Relaxed structures: I-42d MgGeAs2(100) on P63/mmc MoTe2(0001)

1 cell of MgGeAs2(100) on 6 of MoTe2(0001), with [010] along [1-100]; the film is strained by +3.3% and −3.9% in the plane and +0.6% along its normal. The learned potential PET-MAD placed the film on the substrate, for up to three pairs of terminations. DFT then relaxed up to 6 Å on each side of the interface, with the rest of the substrate held and the rest of the film rigid, and the same atoms of each slab alone.

The strained slab of I-42d MgGeAs2(100) alone (32 As, 16 Ge and 16 Mg atoms), relaxed in r2SCAN+rVV10:
64
Lattice="0 6.1415 0 -10.6375 0 0 0 0 38.4" pbc="T T F"
Ge -4.91 2.949 7.175
Mg -8.82 1.823 8.292
As -2.922 2.888 8.537
As -10.481 0.004 8.575
As -4.601 1.074 8.795
As -7.292 3.745 8.875
Mg -3.57 4.953 10.13
Mg -0.964 1.835 10.168
Ge -8.963 5.164 10.178
Ge -6.242 2.071 10.359
As -7.594 0.474 11.599
As -10.289 3.683 11.653
As -4.92 3.433 11.808
As -2.331 0.418 11.865
Mg -8.954 1.993 13.223
Ge -3.622 1.994 13.223
Mg -6.277 5.063 13.225
Ge -0.972 5.066 13.226
As -2.296 3.527 14.569
As -10.272 0.289 14.718
As -4.958 0.63 14.72
As -7.616 3.529 14.869
Ge -6.291 1.996 16.216
Mg -0.958 1.992 16.215
Ge -8.941 5.065 16.214
Mg -3.635 5.063 16.213
As -7.614 0.457 17.56
As -4.954 3.36 17.709
As -10.276 3.701 17.71
As -2.297 0.458 17.859
Mg -8.954 1.993 19.204
Ge -3.622 1.994 19.204
Mg -6.277 5.063 19.206
Ge -0.972 5.066 19.207
As -2.296 3.527 20.55
As -10.272 0.289 20.699
As -4.958 0.63 20.701
As -7.616 3.529 20.85
Ge -6.291 1.996 22.197
Mg -0.958 1.992 22.196
Ge -8.941 5.065 22.195
Mg -3.635 5.063 22.194
As -7.614 0.457 23.541
As -4.954 3.36 23.69
As -10.276 3.701 23.691
As -2.297 0.458 23.84
Mg -8.954 1.993 25.185
Ge -3.622 1.994 25.185
Mg -6.277 5.063 25.186
Ge -0.972 5.066 25.188
As -2.274 3.504 26.542
As -10.342 0.387 26.591
As -4.933 0.573 26.733
As -7.609 3.546 26.879
Ge -9.046 5.157 28.043
Mg -1.038 1.921 28.289
Ge -6.245 1.976 28.267
Mg -3.638 4.886 28.279
As -7.948 0.622 29.582
As -0.012 4.136 29.607
Mg -6.532 4.66 29.573
As -4.7 3.002 29.825
As -1.691 5.987 29.827
Ge -10.436 5.951 31.293

The interface (32 As, 16 Ge, 16 Mg, 24 Mo and 48 Te atoms), relaxed in r2SCAN+rVV10:
136
Lattice="0 6.1415 0 -10.6375 0 0 0 0 64" pbc="T T F"
Te -8.87 1.024 6.593
Te -5.324 1.024 6.593
Te -1.778 1.024 6.593
Te -7.097 4.094 6.593
Te -3.551 4.094 6.593
Te -0.005 4.094 6.593
Mo -7.099 2.048 8.383
Mo -3.553 2.048 8.383
Mo -0.007 2.048 8.383
Mo -8.871 5.119 8.383
Mo -5.326 5.119 8.383
Mo -1.78 5.119 8.383
Te -8.87 1.024 10.177
Te -5.325 1.024 10.177
Te -1.779 1.024 10.177
Te -7.098 4.094 10.177
Te -3.552 4.094 10.177
Te -0.006 4.094 10.177
Te -7.092 2.047 13.655
Te -3.546 2.047 13.655
Te 0 2.047 13.655
Te -8.865 5.118 13.655
Te -5.319 5.118 13.655
Te -1.773 5.118 13.655
Mo -8.865 1.024 15.45
Mo -5.319 1.024 15.45
Mo -1.773 1.024 15.45
Mo -7.092 4.094 15.45
Mo -3.546 4.094 15.45
Mo 0 4.094 15.45
Te -7.092 2.047 17.245
Te -3.546 2.047 17.245
Te 0 2.047 17.245
Te -8.865 5.118 17.245
Te -5.319 5.118 17.245
Te -1.773 5.118 17.245
Te -8.865 1.024 20.774
Te -5.319 1.024 20.774
Te -1.773 1.024 20.774
Te -7.092 4.094 20.774
Te -3.546 4.094 20.774
Te 0 4.094 20.774
Mo -7.092 2.047 22.57
Mo -3.546 2.047 22.57
Mo 0 2.047 22.57
Mo -8.865 5.118 22.57
Mo -5.319 5.118 22.57
Mo -1.773 5.118 22.57
Te -8.865 1.024 24.365
Te -5.319 1.024 24.365
Te -1.773 1.024 24.365
Te -7.092 4.094 24.365
Te -3.546 4.094 24.365
Te 0 4.094 24.365
Te -7.064 2.045 27.817
Te -3.521 2.04 27.84
Te -0.001 2.038 27.848
Te -8.854 5.117 27.825
Te -5.284 5.099 27.845
Te -1.771 5.105 27.844
Mo -8.828 1.034 29.615
Mo -5.29 1.019 29.614
Mo -1.782 0.992 29.644
Mo -10.631 4.101 29.628
Mo -7.085 4.087 29.618
Mo -3.512 4.069 29.658
Te -10.625 2.039 31.387
Te -7.058 2.053 31.41
Te -8.848 5.13 31.391
Te -5.308 5.113 31.407
Te -3.546 2.016 31.451
Te -1.743 5.093 31.465
As -9.122 3.053 33.887
As -6.816 6.127 34.205
Mg -0.628 4.724 34.743
Ge -10.101 1.045 34.987
Mg -4.59 0.917 35.189
Ge -7.329 4.051 35.221
As -8.232 0.094 36.318
As -0.472 2.688 36.435
As -5.515 2.977 36.443
As -2.728 5.803 36.465
Ge -1.678 1.318 37.945
Mg -9.583 4.352 37.872
Ge -4.192 4.412 37.892
Mg -6.812 1.397 38.041
As -2.957 2.837 39.273
As -5.619 5.735 39.424
As -0.297 6.075 39.422
As -8.278 2.836 39.573
Ge -9.603 1.299 40.918
Mg -4.297 1.301 40.917
Ge -6.953 4.369 40.92
Mg -1.62 4.372 40.919
As -8.276 5.908 42.264
As -0.301 2.664 42.414
As -5.615 3.004 42.413
As -2.959 5.906 42.563
Mg -6.938 1.302 43.91
Ge -1.634 1.298 43.911
Mg -9.616 4.372 43.908
Ge -4.284 4.37 43.908
As -2.957 2.837 45.254
As -5.619 5.735 45.405
As -0.297 6.075 45.403
As -8.278 2.836 45.554
Ge -9.603 1.299 46.898
Mg -4.297 1.301 46.898
Ge -6.953 4.369 46.901
Mg -1.62 4.372 46.9
As -8.276 5.908 48.244
As -0.301 2.664 48.395
As -5.615 3.004 48.394
As -2.959 5.906 48.544
Mg -6.938 1.302 49.89
Ge -1.634 1.298 49.892
Mg -9.616 4.372 49.889
Ge -4.284 4.37 49.889
As -2.957 2.837 51.235
As -5.619 5.735 51.386
As -0.297 6.075 51.384
As -8.278 2.836 51.535
Mg -4.426 1.475 52.749
Ge -9.594 1.317 52.888
Ge -6.957 4.324 52.911
Mg -1.651 4.364 52.936
As -8.24 5.914 54.265
As -3.119 6.114 54.319
As -0.264 2.573 54.483
As -5.555 3.115 54.496
Mg -6.066 0.719 55.381
Mg -10.1 4.709 55.657
Ge -1.875 1.348 55.903
Ge -4.445 4.802 55.936
As -2.721 3.634 57.278
As -1.144 5.539 57.45

The strained slab of I-42d MgGeAs2(100) alone (32 As, 16 Ge and 16 Mg atoms), relaxed in r2SCAN+rVV10:
64
Lattice="0 6.1415 0 -10.6375 0 0 0 0 38.4" pbc="T T F"
As -6.413 0.153 7.182
As -7.976 2.074 7.351
Ge -9.761 0.877 8.645
Ge -7.139 4.348 8.719
Mg -4.718 1.006 8.939
Mg -0.719 4.935 9.184
As -0.212 2.56 10.121
As -5.577 3.087 10.163
As -8.443 5.722 10.269
As -2.888 5.891 10.329
Mg -6.965 1.285 11.671
Ge -1.613 1.341 11.695
Ge -4.231 4.351 11.716
Mg -9.714 4.192 11.847
As -2.915 2.844 13.07
As -5.577 5.741 13.221
As -0.255 6.082 13.22
As -8.236 2.842 13.37
Ge -9.56 1.306 14.715
Mg -4.255 1.308 14.715
Ge -6.911 4.375 14.717
Mg -1.577 4.379 14.716
As -8.234 5.914 16.061
As -0.258 2.67 16.212
As -5.573 3.011 16.21
As -2.917 5.913 16.361
Mg -6.896 1.308 17.707
Ge -1.592 1.305 17.708
Mg -9.573 4.378 17.705
Ge -4.242 4.377 17.705
As -2.915 2.844 19.051
As -5.577 5.741 19.202
As -0.255 6.082 19.201
As -8.236 2.842 19.351
Ge -9.56 1.306 20.696
Mg -4.255 1.308 20.695
Ge -6.911 4.375 20.698
Mg -1.577 4.379 20.697
As -8.234 5.914 22.042
As -0.258 2.67 22.192
As -5.573 3.011 22.191
As -2.917 5.913 22.341
Mg -6.896 1.308 23.688
Ge -1.592 1.305 23.689
Mg -9.573 4.378 23.686
Ge -4.242 4.377 23.686
As -2.915 2.844 25.032
As -5.577 5.741 25.183
As -0.255 6.082 25.181
As -8.236 2.842 25.332
Mg -4.384 1.481 26.547
Ge -9.552 1.323 26.686
Ge -6.915 4.33 26.708
Mg -1.609 4.371 26.733
As -8.198 5.92 28.062
As -3.076 6.12 28.116
As -0.221 2.579 28.281
As -5.513 3.121 28.293
Mg -6.024 0.726 29.178
Mg -10.058 4.715 29.454
Ge -1.832 1.354 29.7
Ge -4.403 4.809 29.733
As -2.679 3.64 31.075
As -1.102 5.545 31.247
